Relaxed surfaces of CoTi4Se8 (C2/m)

Miller indices refer to the conventional cell with roughly a = 11.9 Å, b = 7.1 Å, c = 8.5 Å, beta = 133.8°. A slab's termination, or an adsorbate's site, needn't be the most stable one. Unless it was free, the lattice is the bulk crystal's, which may come from another functional.

A (20-1) slab (4 Co, 32 Se and 16 Ti atoms, net moment 6.1 μB), relaxed in RPBE:
52
Lattice="7.2045 0 0 -0.027 12.4942 0 0 0 26.9664" pbc="T T F"
Co 0.011 0.019 8.136
Se 3.624 2.118 8.85
Se 0.013 2.24 8.773
Se 5.403 5.235 8.844
Se 3.599 8.314 8.849
Se 1.896 11.393 8.794
Se 1.816 5.249 8.904
Se 0.011 8.329 8.858
Se 5.308 11.397 8.864
Ti 3.581 0.086 10.409
Ti 1.841 3.151 10.389
Ti 5.382 3.195 10.43
Ti 3.643 6.269 10.409
Ti 7.169 6.272 10.393
Ti 5.4 9.251 10.409
Ti 0.067 0.032 10.478
Ti 1.821 9.313 10.458
Se 1.831 1.088 11.939
Se 3.603 10.429 11.948
Se 5.426 1.076 11.951
Se 0.011 4.17 11.966
Se 3.617 4.188 11.99
Se 1.805 7.285 11.994
Se 5.416 7.281 11.969
Se 0.001 10.412 11.951
Co 5.434 3.152 13.497
Co 1.811 9.381 13.47
Se 0.039 2.121 15.015
Se 3.642 2.104 15.019
Se 5.439 5.248 14.973
Se 1.829 5.252 14.997
Se 3.627 8.345 14.977
Se 0.029 8.363 15.001
Se 5.414 11.445 15.027
Se 1.818 11.457 15.016
Ti 0 0.006 16.488
Ti 5.423 3.22 16.508
Ti 1.863 9.338 16.537
Ti 1.844 3.282 16.557
Ti 0.076 6.261 16.573
Ti 3.601 6.264 16.557
Ti 5.403 9.382 16.577
Ti 3.664 12.447 16.557
Se 1.936 1.136 18.102
Se 0.028 4.204 18.108
Se 3.646 4.219 18.118
Se 1.841 7.298 18.123
Se 5.429 7.284 18.063
Se 3.621 10.415 18.117
Se 5.349 1.14 18.172
Se 0.027 10.293 18.194
Co 0.056 0.02 18.83

A (20-1) slab with H added as an adsorbate (4 Co, 1 H, 32 Se and 16 Ti atoms, net moment 4.7 μB), relaxed in RPBE with the first 27 atoms held:
53
Lattice="7.2045 0 0 -0.027 12.4942 0 0 0 26.9664" pbc="T T F"
Co 0.011 0.019 6.886
Se 0.013 2.24 7.523
Se 1.896 11.393 7.544
Se 3.624 2.118 7.6
Se 5.403 5.235 7.594
Se 0.011 8.329 7.608
Se 3.599 8.314 7.599
Se 5.308 11.397 7.614
Se 1.816 5.249 7.654
Ti 1.841 3.151 9.139
Ti 7.169 6.272 9.143
Ti 0.067 0.032 9.228
Ti 3.581 0.086 9.159
Ti 5.382 3.195 9.18
Ti 3.643 6.269 9.159
Ti 1.821 9.313 9.208
Ti 5.4 9.251 9.159
Se 1.831 1.088 10.689
Se 5.426 1.076 10.701
Se 0.011 4.17 10.716
Se 3.617 4.188 10.74
Se 1.805 7.285 10.744
Se 5.416 7.281 10.719
Se 0.001 10.412 10.701
Se 3.603 10.429 10.698
Co 5.434 3.152 12.247
Co 1.811 9.381 12.22
Se 1.817 5.236 13.75
Se 5.436 5.259 13.713
Se 3.637 8.335 13.723
Se 0.031 8.366 13.75
Se 0.025 2.099 13.758
Se 3.624 2.096 13.766
Se 5.377 11.434 13.778
Se 1.803 11.465 13.766
Ti 5.407 3.216 15.223
Ti 1.812 3.272 15.314
Ti 0.069 6.251 15.322
Ti 3.598 6.276 15.309
Ti 1.876 9.344 15.261
Ti 5.438 9.4 15.346
Ti 3.655 12.45 15.326
Ti 7.146 12.477 15.27
Se 1.819 1.085 16.842
Se 3.623 4.198 16.848
Se 5.42 7.271 16.807
Se 5.326 1.18 16.899
Se 0.011 4.203 16.853
Se 1.839 7.303 16.865
Se 0.062 10.277 16.931
Se 3.634 10.425 16.87
Co 7.081 12.446 17.63
H 5.976 11.803 18.39

A (20-1) slab with H added as an adsorbate (4 Co, 1 H, 32 Se and 16 Ti atoms, net moment 4.7 μB), relaxed in RPBE with the first 27 atoms held:
53
Lattice="7.2045 0 0 -0.027 12.4942 0 0 0 26.9664" pbc="T T F"
Co 0.011 0.019 6.886
Se 0.013 2.24 7.523
Se 1.896 11.393 7.544
Se 3.624 2.118 7.6
Se 5.403 5.235 7.594
Se 0.011 8.329 7.608
Se 3.599 8.314 7.599
Se 5.308 11.397 7.614
Se 1.816 5.249 7.654
Ti 1.841 3.151 9.139
Ti 7.169 6.272 9.143
Ti 0.067 0.032 9.228
Ti 3.581 0.086 9.159
Ti 5.382 3.195 9.18
Ti 3.643 6.269 9.159
Ti 1.821 9.313 9.208
Ti 5.4 9.251 9.159
Se 1.831 1.088 10.689
Se 5.426 1.076 10.701
Se 0.011 4.17 10.716
Se 3.617 4.188 10.74
Se 1.805 7.285 10.744
Se 5.416 7.281 10.719
Se 0.001 10.412 10.701
Se 3.603 10.429 10.698
Co 5.434 3.152 12.247
Co 1.811 9.381 12.22
Se 3.668 2.087 13.717
Se 0.075 2.181 13.651
Se 1.86 5.183 13.748
Se 5.461 5.208 13.718
Se 3.675 8.261 13.737
Se 0.012 8.303 13.795
Se 1.842 11.446 13.782
Se 5.479 11.364 13.838
Ti 7.142 0.229 15.15
Ti 3.759 0.014 15.273
Ti 1.886 3.161 15.31
Ti 5.447 3.169 15.26
Ti 0.103 6.137 15.324
Ti 3.634 6.134 15.319
Ti 1.88 9.112 15.284
Ti 5.343 9.266 15.408
Co 1.631 11.307 16.126
Se 1.845 1.093 16.807
Se 5.454 7.184 16.837
Se 5.489 1.056 16.855
Se 0.047 4.133 16.861
Se 3.682 4.113 16.881
Se 1.872 7.155 16.9
Se 3.625 10.329 16.929
Se 7.06 10.288 17.302
H 0.475 9.06 17.89

A (20-1) slab with N added as an adsorbate (4 Co, 1 N, 32 Se and 16 Ti atoms, net moment 5 μB), relaxed in RPBE with the first 27 atoms held:
53
Lattice="7.2045 0 0 -0.027 12.4942 0 0 0 26.9664" pbc="T T F"
Co 0.011 0.019 6.886
Se 0.013 2.24 7.523
Se 1.896 11.393 7.544
Se 3.624 2.118 7.6
Se 5.403 5.235 7.594
Se 0.011 8.329 7.608
Se 3.599 8.314 7.599
Se 5.308 11.397 7.614
Se 1.816 5.249 7.654
Ti 1.841 3.151 9.139
Ti 7.169 6.272 9.143
Ti 0.067 0.032 9.228
Ti 3.581 0.086 9.159
Ti 5.382 3.195 9.18
Ti 3.643 6.269 9.159
Ti 1.821 9.313 9.208
Ti 5.4 9.251 9.159
Se 1.831 1.088 10.689
Se 5.426 1.076 10.701
Se 0.011 4.17 10.716
Se 3.617 4.188 10.74
Se 1.805 7.285 10.744
Se 5.416 7.281 10.719
Se 0.001 10.412 10.701
Se 3.603 10.429 10.698
Co 5.434 3.152 12.247
Co 1.811 9.381 12.22
Se 1.923 11.504 13.622
Se 5.375 5.276 13.733
Se 3.706 8.366 13.664
Se 1.755 5.235 13.776
Se 0.017 8.441 13.79
Se 5.363 11.529 13.768
Se 3.575 2.063 13.934
Se 7.117 2.142 13.852
Ti 0.111 12.348 15.066
Ti 1.998 9.39 15.167
Ti 5.284 3.297 15.328
Ti 3.575 6.322 15.285
Ti 0.028 6.366 15.304
Ti 1.668 3.31 15.388
Ti 5.36 9.679 15.565
Ti 3.709 12.436 15.632
N 3.578 10.462 16.073
Se 1.83 7.416 16.827
Se 5.385 7.375 16.787
Se 1.452 1.01 16.916
Se 3.478 4.348 16.896
Se 7.148 4.309 16.906
Se 0.277 10.272 16.912
Co 6.236 12.252 17.09
Se 4.903 1.579 17.269
Se 4.376 10.878 17.771

A (20-1) slab with N added as an adsorbate (4 Co, 1 N, 32 Se and 16 Ti atoms, net moment 4.7 μB), relaxed in RPBE with the first 27 atoms held:
53
Lattice="7.2045 0 0 -0.027 12.4942 0 0 0 26.9664" pbc="T T F"
Co 0.011 0.019 6.886
Se 0.013 2.24 7.523
Se 1.896 11.393 7.544
Se 3.624 2.118 7.6
Se 5.403 5.235 7.594
Se 0.011 8.329 7.608
Se 3.599 8.314 7.599
Se 5.308 11.397 7.614
Se 1.816 5.249 7.654
Ti 1.841 3.151 9.139
Ti 7.169 6.272 9.143
Ti 0.067 0.032 9.228
Ti 3.581 0.086 9.159
Ti 5.382 3.195 9.18
Ti 3.643 6.269 9.159
Ti 1.821 9.313 9.208
Ti 5.4 9.251 9.159
Se 1.831 1.088 10.689
Se 5.426 1.076 10.701
Se 0.011 4.17 10.716
Se 3.617 4.188 10.74
Se 1.805 7.285 10.744
Se 5.416 7.281 10.719
Se 0.001 10.412 10.701
Se 3.603 10.429 10.698
Co 5.434 3.152 12.247
Co 1.811 9.381 12.22
Se 1.8 11.45 13.636
Se 0.132 2.213 13.689
Se 5.475 5.221 13.78
Se 1.876 5.26 13.806
Se 3.679 2.066 13.865
Se 0.012 8.385 13.851
Se 3.524 8.365 13.902
Se 5.207 11.319 13.851
Ti 7.095 0.047 14.88
Ti 5.534 3.126 15.287
Ti 2.028 3.299 15.376
Ti 0.077 6.145 15.365
Ti 3.607 6.328 15.398
Ti 5.477 9.306 15.401
Ti 1.735 9.424 15.508
Ti 3.485 12.344 15.596
N 2.234 11.043 16.454
Co 0.69 12.061 16.833
Se 5.745 0.961 16.867
Se 0.073 4.188 16.909
Se 3.769 4.17 16.923
Se 5.43 7.173 16.902
Se 1.84 7.272 16.944
Se 2.135 1.391 17.156
Se 6.916 9.988 17.347
Se 3.891 10.462 17.326

A (20-1) slab with N added as an adsorbate (4 Co, 1 N, 32 Se and 16 Ti atoms, net moment 4.4 μB), relaxed in RPBE with the first 27 atoms held:
53
Lattice="7.2045 0 0 -0.027 12.4942 0 0 0 26.9664" pbc="T T F"
Co 0.011 0.019 6.886
Se 0.013 2.24 7.523
Se 1.896 11.393 7.544
Se 3.624 2.118 7.6
Se 5.403 5.235 7.594
Se 0.011 8.329 7.608
Se 3.599 8.314 7.599
Se 5.308 11.397 7.614
Se 1.816 5.249 7.654
Ti 1.841 3.151 9.139
Ti 7.169 6.272 9.143
Ti 0.067 0.032 9.228
Ti 3.581 0.086 9.159
Ti 5.382 3.195 9.18
Ti 3.643 6.269 9.159
Ti 1.821 9.313 9.208
Ti 5.4 9.251 9.159
Se 1.831 1.088 10.689
Se 5.426 1.076 10.701
Se 0.011 4.17 10.716
Se 3.617 4.188 10.74
Se 1.805 7.285 10.744
Se 5.416 7.281 10.719
Se 0.001 10.412 10.701
Se 3.603 10.429 10.698
Co 5.434 3.152 12.247
Co 1.811 9.381 12.22
Se 0.03 2.142 13.715
Se 3.625 2.143 13.714
Se 0.024 8.319 13.672
Se 3.601 8.319 13.671
Se 5.409 11.479 13.711
Se 5.425 5.219 13.756
Se 1.806 11.478 13.802
Se 1.821 5.331 13.901
Ti 1.813 9.136 15.227
Ti 3.763 0.113 15.251
Ti 7.106 0.115 15.254
Ti 5.428 3.162 15.258
Ti 1.825 3.331 15.288
Ti 5.413 9.452 15.269
Ti 3.78 6.292 15.526
Ti 7.059 6.29 15.527
N 5.421 7.484 15.79
Co 1.807 11.419 16.192
Se 1.83 1.147 16.81
Se 5.432 1.095 16.884
Se 0.029 4.087 16.885
Se 3.62 4.085 16.885
Se 1.817 7.284 16.932
Se 3.718 10.338 16.874
Se 7.103 10.335 16.878
Se 5.418 6.852 17.573

A (20-1) slab (4 Co, 32 Se and 16 Ti atoms, net moment 4.4 μB), relaxed in RPBE with the first 27 atoms held:
52
Lattice="7.2045 0 0 -0.027 12.4942 0 0 0 26.9664" pbc="T T F"
Co 0.011 0.019 6.886
Se 0.013 2.24 7.523
Se 1.896 11.393 7.544
Se 3.624 2.118 7.6
Se 5.403 5.235 7.594
Se 0.011 8.329 7.608
Se 3.599 8.314 7.599
Se 5.308 11.397 7.614
Se 1.816 5.249 7.654
Ti 1.841 3.151 9.139
Ti 7.169 6.272 9.143
Ti 0.067 0.032 9.228
Ti 3.581 0.086 9.159
Ti 5.382 3.195 9.18
Ti 3.643 6.269 9.159
Ti 1.821 9.313 9.208
Ti 5.4 9.251 9.159
Se 1.831 1.088 10.689
Se 5.426 1.076 10.701
Se 0.011 4.17 10.716
Se 3.617 4.188 10.74
Se 1.805 7.285 10.744
Se 5.416 7.281 10.719
Se 0.001 10.412 10.701
Se 3.603 10.429 10.698
Co 5.434 3.152 12.247
Co 1.811 9.381 12.22
Se 1.82 5.216 13.747
Se 5.424 5.234 13.71
Se -0.006 8.363 13.739
Se 3.629 8.364 13.737
Se 5.406 11.48 13.749
Se 0.019 2.081 13.762
Se 3.636 2.082 13.762
Se 1.807 11.475 13.794
Ti 5.429 3.186 15.236
Ti 1.807 9.341 15.212
Ti 1.829 3.193 15.315
Ti 0.064 6.23 15.307
Ti 3.576 6.238 15.307
Ti 5.413 9.469 15.372
Ti 3.67 12.477 15.38
Ti 7.147 12.484 15.375
Se 1.829 1.079 16.806
Se 0.029 4.206 16.844
Se 3.622 4.204 16.843
Se 1.819 7.278 16.838
Se 5.419 7.296 16.773
Se 5.432 1.256 16.971
Se 0.139 10.328 16.956
Se 3.48 10.329 16.958
Co 5.411 11.494 17.065

A (20-1) slab with O added as an adsorbate (4 Co, 1 O, 32 Se and 16 Ti atoms, net moment 5 μB), relaxed in RPBE with the first 35 atoms held:
53
Lattice="7.2045 0 0 -0.027 12.4942 0 0 0 26.9664" pbc="T T F"
Co 0.011 0.019 6.886
Se 0.013 2.24 7.523
Se 1.896 11.393 7.544
Se 3.624 2.118 7.6
Se 5.403 5.235 7.594
Se 0.011 8.329 7.608
Se 3.599 8.314 7.599
Se 5.308 11.397 7.614
Se 1.816 5.249 7.654
Ti 1.841 3.151 9.139
Ti 7.169 6.272 9.143
Ti 0.067 0.032 9.228
Ti 3.581 0.086 9.159
Ti 5.382 3.195 9.18
Ti 3.643 6.269 9.159
Ti 1.821 9.313 9.208
Ti 5.4 9.251 9.159
Se 1.831 1.088 10.689
Se 5.426 1.076 10.701
Se 0.011 4.17 10.716
Se 3.617 4.188 10.74
Se 1.805 7.285 10.744
Se 5.416 7.281 10.719
Se 0.001 10.412 10.701
Se 3.603 10.429 10.698
Co 5.434 3.152 12.247
Co 1.811 9.381 12.22
Se 5.439 5.248 13.723
Se 1.829 5.252 13.747
Se 3.627 8.345 13.727
Se 0.039 2.121 13.765
Se 3.642 2.104 13.769
Se 0.029 8.363 13.751
Se 5.414 11.445 13.777
Se 1.818 11.457 13.766
Ti 7.166 0.053 15.154
Ti 5.418 3.207 15.244
Ti 1.946 3.29 15.243
Ti 5.422 9.361 15.233
Ti 0.08 6.213 15.308
Ti 3.609 6.377 15.261
Ti 1.899 9.524 15.681
Ti 3.542 12.131 15.651
O 3.811 10.211 15.87
Se 1.895 1.319 16.85
Se 0.018 4.21 16.825
Se 3.677 4.195 16.839
Se 5.415 7.233 16.795
Se 5.475 0.968 16.944
Se 1.872 7.264 16.893
Se 6.869 9.966 17.177
Co 0.271 12.193 17.314
Se 2.276 11.08 17.759

A (20-1) slab with O added as an adsorbate (4 Co, 1 O, 32 Se and 16 Ti atoms, net moment 3.8 μB), relaxed in RPBE with the first 35 atoms held:
53
Lattice="7.2045 0 0 -0.027 12.4942 0 0 0 26.9664" pbc="T T F"
Co 0.011 0.019 6.886
Se 0.013 2.24 7.523
Se 1.896 11.393 7.544
Se 3.624 2.118 7.6
Se 5.403 5.235 7.594
Se 0.011 8.329 7.608
Se 3.599 8.314 7.599
Se 5.308 11.397 7.614
Se 1.816 5.249 7.654
Ti 1.841 3.151 9.139
Ti 7.169 6.272 9.143
Ti 0.067 0.032 9.228
Ti 3.581 0.086 9.159
Ti 5.382 3.195 9.18
Ti 3.643 6.269 9.159
Ti 1.821 9.313 9.208
Ti 5.4 9.251 9.159
Se 1.831 1.088 10.689
Se 5.426 1.076 10.701
Se 0.011 4.17 10.716
Se 3.617 4.188 10.74
Se 1.805 7.285 10.744
Se 5.416 7.281 10.719
Se 0.001 10.412 10.701
Se 3.603 10.429 10.698
Co 5.434 3.152 12.247
Co 1.811 9.381 12.22
Se 5.439 5.248 13.723
Se 1.829 5.252 13.747
Se 3.627 8.345 13.727
Se 0.039 2.121 13.765
Se 3.642 2.104 13.769
Se 0.029 8.363 13.751
Se 5.414 11.445 13.777
Se 1.818 11.457 13.766
Ti 3.715 0.017 15.336
Ti 1.843 3.289 15.288
Ti 0.054 6.245 15.317
Ti 3.655 6.218 15.28
Ti 5.354 9.331 15.279
Ti 1.87 9.372 15.269
Ti 7.005 0.134 15.41
Ti 5.419 2.933 15.382
O 5.358 1.155 16.013
Se 0.006 4.17 16.846
Se 5.404 7.224 16.822
Se 2.071 1.231 16.919
Se 3.672 4.184 16.867
Se 1.825 7.292 16.853
Se 3.728 10.393 16.95
Co 1.674 11.447 16.971
Se 0.074 9.765 17.328
Se 6.894 12.081 17.981

A (20-1) slab with CO added as an adsorbate (1 C, 4 Co, 1 O, 32 Se and 16 Ti atoms, net moment 5.9 μB), relaxed in RPBE with the first 35 atoms held:
54
Lattice="7.2045 0 0 -0.027 12.4942 0 0 0 26.9664" pbc="T T F"
Co 0.011 0.019 6.886
Se 0.013 2.24 7.523
Se 1.896 11.393 7.544
Se 3.624 2.118 7.6
Se 5.403 5.235 7.594
Se 0.011 8.329 7.608
Se 3.599 8.314 7.599
Se 5.308 11.397 7.614
Se 1.816 5.249 7.654
Ti 1.841 3.151 9.139
Ti 7.169 6.272 9.143
Ti 0.067 0.032 9.228
Ti 3.581 0.086 9.159
Ti 5.382 3.195 9.18
Ti 3.643 6.269 9.159
Ti 1.821 9.313 9.208
Ti 5.4 9.251 9.159
Se 1.831 1.088 10.689
Se 5.426 1.076 10.701
Se 0.011 4.17 10.716
Se 3.617 4.188 10.74
Se 1.805 7.285 10.744
Se 5.416 7.281 10.719
Se 0.001 10.412 10.701
Se 3.603 10.429 10.698
Co 5.434 3.152 12.247
Co 1.811 9.381 12.22
Se 5.439 5.248 13.723
Se 1.829 5.252 13.747
Se 3.627 8.345 13.727
Se 0.039 2.121 13.765
Se 3.642 2.104 13.769
Se 0.029 8.363 13.751
Se 5.414 11.445 13.777
Se 1.818 11.457 13.766
Ti 5.443 3.201 15.255
Ti 1.821 3.264 15.307
Ti 0.07 6.269 15.321
Ti 3.596 6.26 15.321
Ti 1.855 9.363 15.286
Ti 5.406 9.428 15.332
Ti 3.658 12.441 15.319
Ti -0.025 12.475 15.307
Se 1.871 1.103 16.814
Se 5.43 7.298 16.802
Se 5.432 1.091 16.884
Se 0.028 4.205 16.859
Se 3.645 4.21 16.853
Se 1.836 7.313 16.871
Se 0.016 10.372 16.912
Se 3.619 10.419 16.881
Co 0.088 0.027 17.948
C 0.032 0.308 19.728
O 7.18 0.533 20.862

A (20-1) slab with CO added as an adsorbate (1 C, 4 Co, 1 O, 32 Se and 16 Ti atoms, net moment 5.9 μB), relaxed in RPBE with the first 35 atoms held:
54
Lattice="7.2045 0 0 -0.027 12.4942 0 0 0 26.9664" pbc="T T F"
Co 0.011 0.019 6.886
Se 0.013 2.24 7.523
Se 1.896 11.393 7.544
Se 3.624 2.118 7.6
Se 5.403 5.235 7.594
Se 0.011 8.329 7.608
Se 3.599 8.314 7.599
Se 5.308 11.397 7.614
Se 1.816 5.249 7.654
Ti 1.841 3.151 9.139
Ti 7.169 6.272 9.143
Ti 0.067 0.032 9.228
Ti 3.581 0.086 9.159
Ti 5.382 3.195 9.18
Ti 3.643 6.269 9.159
Ti 1.821 9.313 9.208
Ti 5.4 9.251 9.159
Se 1.831 1.088 10.689
Se 5.426 1.076 10.701
Se 0.011 4.17 10.716
Se 3.617 4.188 10.74
Se 1.805 7.285 10.744
Se 5.416 7.281 10.719
Se 0.001 10.412 10.701
Se 3.603 10.429 10.698
Co 5.434 3.152 12.247
Co 1.811 9.381 12.22
Se 5.439 5.248 13.723
Se 1.829 5.252 13.747
Se 3.627 8.345 13.727
Se 0.039 2.121 13.765
Se 3.642 2.104 13.769
Se 0.029 8.363 13.751
Se 5.414 11.445 13.777
Se 1.818 11.457 13.766
Ti 7.191 0.009 15.308
Ti 5.434 3.196 15.261
Ti 1.817 3.253 15.318
Ti 3.6 6.248 15.32
Ti 0.08 6.266 15.323
Ti 1.865 9.365 15.277
Ti 5.408 9.419 15.338
Ti 3.665 12.434 15.307
Se 1.876 1.084 16.817
Se 5.429 7.301 16.801
Se 5.395 1.102 16.893
Se 0.028 4.207 16.863
Se 3.643 4.208 16.859
Se 1.838 7.313 16.867
Se 0.035 10.404 16.9
Se 3.619 10.416 16.879
Co 0.057 0.059 17.947
C 0.297 12.403 19.724
O 0.511 12.273 20.855

A (20-1) slab with CO added as an adsorbate (1 C, 4 Co, 1 O, 32 Se and 16 Ti atoms, net moment 5 μB), relaxed in RPBE with the first 35 atoms held:
54
Lattice="7.2045 0 0 -0.027 12.4942 0 0 0 26.9664" pbc="T T F"
Co 0.011 0.019 6.886
Se 0.013 2.24 7.523
Se 1.896 11.393 7.544
Se 3.624 2.118 7.6
Se 5.403 5.235 7.594
Se 0.011 8.329 7.608
Se 3.599 8.314 7.599
Se 5.308 11.397 7.614
Se 1.816 5.249 7.654
Ti 1.841 3.151 9.139
Ti 7.169 6.272 9.143
Ti 0.067 0.032 9.228
Ti 3.581 0.086 9.159
Ti 5.382 3.195 9.18
Ti 3.643 6.269 9.159
Ti 1.821 9.313 9.208
Ti 5.4 9.251 9.159
Se 1.831 1.088 10.689
Se 5.426 1.076 10.701
Se 0.011 4.17 10.716
Se 3.617 4.188 10.74
Se 1.805 7.285 10.744
Se 5.416 7.281 10.719
Se 0.001 10.412 10.701
Se 3.603 10.429 10.698
Co 5.434 3.152 12.247
Co 1.811 9.381 12.22
Se 5.439 5.248 13.723
Se 1.829 5.252 13.747
Se 3.627 8.345 13.727
Se 0.039 2.121 13.765
Se 3.642 2.104 13.769
Se 0.029 8.363 13.751
Se 5.414 11.445 13.777
Se 1.818 11.457 13.766
Ti 5.418 9.412 15.242
Ti 1.836 3.216 15.299
Ti 5.437 3.167 15.252
Ti 0.075 6.25 15.324
Ti 3.592 6.249 15.316
Ti 1.826 9.454 15.363
Ti 0.003 12.459 15.381
Ti 3.633 12.455 15.386
Se 1.842 1.193 16.824
Se 0.016 4.21 16.845
Se 3.659 4.21 16.842
Se 5.431 7.283 16.759
Se 5.447 1.07 16.869
Se 1.833 7.309 16.866
Se 3.713 10.352 16.922
Se 7.137 10.352 16.916
Co 1.822 11.51 17.453
C 1.818 11.546 19.236
O 1.817 11.569 20.394
